Relaxed surfaces of Al2Zn3Te6 (C2)

Miller indices refer to the conventional cell with roughly a = 6.0 Å, b = 18.2 Å, c = 6.0 Å, beta = 90.3°. A slab's termination, or an adsorbate's site, needn't be the most stable one. Unless it was free, the lattice is the bulk crystal's, which may come from another functional.

A (021) slab (6 Al, 18 Te and 9 Zn atoms), relaxed in r2SCAN+rVV10 with the first 11 atoms held:
33
Lattice="6.0563 0 0 3.0164 10.7722 0 0 0 28.3964" pbc="T T F"
Te 1.441 1.927 12.12
Zn 6.05 4.081 12.59
Te 7.552 6.24 12.969
Zn 6.045 8.415 13.298
Te 7.649 10.437 13.668
Al 3.022 1.638 14.235
Te 4.603 3.706 14.763
Al 3.016 5.773 15.077
Te 4.537 7.902 15.438
Zn 3.01 10.053 15.822
Te 1.412 1.421 16.276
Te 4.588 9.392 6.983
Te 1.62 2.85 7.862
Zn 0.403 0.53 8.122
Te 7.686 7.077 8.571
Zn 6.472 4.87 8.905
Al 5.96 9.03 9.092
Te 4.547 0.285 9.848
Al 3.003 2.373 10.027
Te 4.473 4.536 10.5
Zn 2.996 6.769 10.777
Te 4.484 8.818 11.275
Te 7.531 5.299 17.15
Zn 6.035 7.382 17.568
Te 7.451 9.638 17.932
Zn 2.914 1.072 18.39
Te 4.535 3.087 18.604
Al 2.966 5.061 19.352
Al 3.402 9.319 19.488
Te 4.663 7.108 19.849
Zn 6.394 2.838 20.332
Te 1.551 0.505 20.629
Te 1.525 4.781 21.426

A (101) slab (10 Al, 30 Te and 15 Zn atoms), relaxed in r2SCAN+rVV10:
55
Lattice="8.5442 0 0 0 17.8728 0 0 0 23.0127" pbc="T T F"
Te 4.343 16.119 6.478
Te 0.012 4.569 6.98
Te 4.387 10.404 6.999
Te 8.491 10.301 7.081
Te 0.051 16.462 7.135
Te 4.306 4.527 7.204
Al 2.206 9.405 7.706
Zn 2.32 15.15 7.674
Al 6.347 15.213 7.668
Zn 2.063 3.344 7.866
Zn 6.525 3.301 7.856
Zn 8.527 5.961 9.227
Te 6.412 7.54 9.222
Te 2.332 1.27 9.345
Zn 0.01 11.604 9.275
Zn 4.348 11.583 9.265
Al 0.048 0.026 9.404
Te 6.292 1.248 9.373
Al 4.314 5.985 9.38
Te 2.19 13.265 9.411
Te 6.433 13.296 9.383
Te 2.15 7.474 9.505
Te 4.266 16.408 11.399
Zn 2.151 2.792 11.506
Zn 6.423 2.811 11.506
Te 0.023 4.41 11.459
Al 6.423 8.875 11.506
Te 0.096 10.259 11.507
Te 4.205 10.259 11.506
Al 2.151 14.831 11.506
Zn 6.423 14.872 11.506
Te 4.279 4.41 11.554
Te 0.035 16.408 11.614
Te 2.151 7.474 13.508
Al 4.253 0.026 13.609
Te 6.554 1.248 13.64
Al 8.532 5.985 13.633
Te 2.112 13.265 13.602
Te 6.413 13.296 13.63
Te 1.969 1.27 13.668
Zn 4.292 11.604 13.738
Zn 8.498 11.583 13.748
Zn 4.318 5.961 13.786
Te 6.433 7.54 13.79
Zn 2.238 3.344 15.147
Zn 6.321 3.301 15.156
Al 2.095 9.405 15.306
Zn 1.981 15.15 15.338
Al 6.498 15.213 15.344
Te 8.539 4.527 15.809
Te 4.355 10.301 15.932
Te 4.25 16.462 15.878
Te 4.289 4.569 16.032
Te 8.458 10.404 16.013
Te 8.503 16.119 16.535

A (021) slab (6 Al, 18 Te and 9 Zn atoms), relaxed in r2SCAN+rVV10 with the first 14 atoms held:
33
Lattice="6.0563 0 0 3.0164 10.7722 0 0 0 28.8515" pbc="T T F"
Zn 6.05 4.081 11.741
Te 7.552 6.24 12.12
Zn 6.045 8.415 12.45
Te 7.649 10.437 12.819
Al 3.022 1.638 13.386
Te 4.603 3.706 13.915
Al 3.016 5.773 14.228
Te 4.537 7.902 14.589
Zn 3.01 10.053 14.973
Te 1.412 1.421 15.428
Te 7.486 5.285 16.261
Zn 6.039 7.44 16.731
Te 7.54 9.599 17.11
Zn 3.016 1.002 17.44
Te 1.611 2.839 6.975
Te 7.665 7.113 7.8
Zn 6.533 4.79 8.039
Te 4.649 0.44 8.54
Al 6.425 9.078 8.925
Al 2.933 2.329 9.082
Te 4.51 4.484 9.642
Zn 3.089 6.658 9.959
Te 4.393 8.87 10.474
Te 1.46 1.941 11.278
Te 4.547 3.09 17.744
Al 2.962 5.091 18.448
Te 4.657 7.091 18.956
Al 2.966 9.071 19.229
Te 1.347 0.585 19.495
Zn 6.29 3.144 19.557
Te 1.694 4.798 20.662
Zn 6.169 10.205 20.748
Te 7.962 8.816 21.582

A (130) slab (6 Al, 18 Te and 9 Zn atoms), relaxed in r2SCAN+rVV10 with the first 11 atoms held:
33
Lattice="6.0151 0 0 0.0178 12.7431 0 0 0 25.077" pbc="T T F"
Te 4.589 4.265 11.377
Zn 3.019 6.345 11.465
Te 4.542 8.533 11.516
Al 3.013 2.194 11.562
Zn 3.025 10.713 11.587
Te 4.604 0.068 11.661
Te 1.438 1.974 13.631
Zn 0.006 4.151 13.553
Te 1.497 6.36 13.653
Al 0.012 8.544 13.7
Te 1.429 10.753 13.686
Te 4.421 4.374 6.643
Te 4.711 0.148 7.106
Te 4.631 8.553 7.064
Al 3.368 6.368 7.734
Zn 3.387 2.338 7.764
Zn 3.472 10.745 7.793
Zn 0.04 8.473 9.334
Al 5.976 0.17 9.423
Te 1.414 2.363 9.423
Te 1.406 6.252 9.358
Te 1.477 10.701 9.408
Te 4.525 12.686 15.472
Te 4.489 4.214 15.721
Zn 2.968 2.002 15.818
Zn 2.981 6.471 15.938
Te 4.648 8.503 15.92
Al 2.997 10.585 15.898
Zn 0.378 12.558 17.229
Al 0.528 4.242 17.342
Te 1.613 10.504 18.017
Te 1.551 2.01 18.055
Te 1.521 6.403 18.054

A (10-1) slab (10 Al, 30 Te and 15 Zn atoms), relaxed in r2SCAN+rVV10:
55
Lattice="8.5275 0 0 0 17.8728 0 0 0 23.0325" pbc="T T F"
Te 2.153 10.54 6.45
Te 6.419 4.429 7.019
Te 2.117 4.457 7.111
Te 6.382 10.351 7.111
Te 6.504 16.493 7.055
Te 2.065 16.422 7.18
Zn 0.172 11.533 7.573
Zn 4.09 11.589 7.606
Al 4.315 17.431 7.794
Zn 4.309 5.666 7.859
Al 8.498 5.668 7.851
Te 0.014 1.413 9.239
Zn 6.436 15.149 9.241
Zn 6.456 2.938 9.312
Te 8.52 13.455 9.338
Al 2.111 15.041 9.338
Zn 2.099 2.935 9.363
Te 0.178 7.719 9.368
Te 4.127 7.701 9.396
Al 6.403 9.091 9.372
Te 4.276 13.485 9.391
Te 4.284 1.527 9.488
Te 2.148 10.397 11.406
Al 0.029 0.095 11.516
Te 2.168 4.564 11.534
Te 6.418 4.564 11.498
Al 4.293 6.149 11.516
Zn 0.029 6.154 11.516
Zn 4.293 11.924 11.516
Zn 0.029 11.955 11.516
Te 2.245 16.517 11.515
Te 6.341 16.517 11.518
Te 6.438 10.397 11.626
Te 4.302 1.527 13.545
Te 4.459 7.701 13.636
Te 4.309 13.485 13.641
Zn 2.13 2.938 13.721
Zn 6.487 2.935 13.67
Te 8.408 7.719 13.665
Al 2.183 9.091 13.661
Te 0.066 13.455 13.695
Al 6.475 15.041 13.695
Te 0.045 1.413 13.793
Zn 2.15 15.149 13.792
Al 0.088 5.668 15.181
Zn 4.277 5.666 15.174
Al 4.271 17.431 15.238
Zn 4.496 11.589 15.426
Zn 8.414 11.533 15.46
Te 6.468 4.457 15.921
Te 2.203 10.351 15.922
Te 6.521 16.422 15.853
Te 2.167 4.429 16.013
Te 2.082 16.493 15.977
Te 6.433 10.54 16.582

A (11-1) slab (6 Al, 18 Te and 9 Zn atoms), relaxed in r2SCAN+rVV10 with the first 11 atoms held:
33
Lattice="8.5275 0 0 -2.1465 9.1881 0 0 0 25.7167" pbc="T T F"
Te 2.128 4.335 11.32
Te 6.4 4.344 11.285
Al 0 5.861 11.666
Zn 4.264 5.876 11.67
Te -0.003 0.863 12.55
Te 4.296 0.81 12.772
Zn 2.146 2.267 13.003
Zn 6.41 2.316 13.015
Te 0.127 6.865 14.088
Te 4.166 6.859 14.115
Al 6.41 8.243 14.432
Te 2.121 5.273 6.936
Te 6.339 5.287 7.011
Zn 0.002 6.264 8.017
Al 4.199 6.286 8.008
Te -0.002 1.75 8.389
Te 4.241 1.849 8.366
Zn 2.007 3.21 8.782
Zn 6.493 3.184 8.765
Te -0.162 7.886 10.005
Te 4.394 7.912 9.983
Al 4.253 0.077 10.243
Te 2.175 3.395 15.416
Te 6.451 3.376 15.463
Al 4.325 4.902 15.858
Zn 0.03 4.978 15.929
Zn 6.468 1.141 16.744
Zn 2.194 1.185 16.739
Te -2.066 8.925 16.997
Te 4.326 0.35 17.949
Al 2.139 6.911 18
Te 4.388 5.769 18.27
Te -0.045 5.778 18.368

A (041) slab (6 Al, 18 Te and 9 Zn atoms), relaxed in r2SCAN+rVV10 with the first 11 atoms held:
33
Lattice="6.0563 0 0 3.0046 14.9861 0 0 0 24.5197" pbc="T T F"
Te 4.44 8.188 10.717
Zn 3.022 6.019 11
Te 4.549 3.863 11.355
Al 3.028 1.735 11.724
Te 7.62 14.668 12.116
Al 6.039 12.542 12.306
Te 7.649 10.492 12.428
Zn 6.045 8.463 12.754
Te 1.496 6.302 13.167
Zn 6.05 4.141 13.529
Te 1.441 1.953 13.803
Te 4.647 3.273 6.91
Te 7.727 13.942 7.638
Te 7.441 9.769 7.839
Zn 3.579 1.301 7.963
Te 1.674 5.676 8.744
Al 6.463 11.96 8.667
Zn 5.954 3.706 9.023
Al 6.424 7.831 9.16
Te 1.512 1.522 9.586
Zn 3.027 14.344 9.9
Te 4.431 12.089 10.234
Te 4.432 13.039 14.294
Zn 2.961 10.872 14.698
Te 4.523 8.693 14.913
Al 2.989 6.556 15.386
Al 3.422 2.262 15.452
Te 4.675 4.507 15.771
Zn 6.424 13.172 15.925
Zn 6.604 8.913 16.54
Te 4.487 0.4 16.688
Te 7.707 11.188 16.943
Te 1.574 6.784 17.46
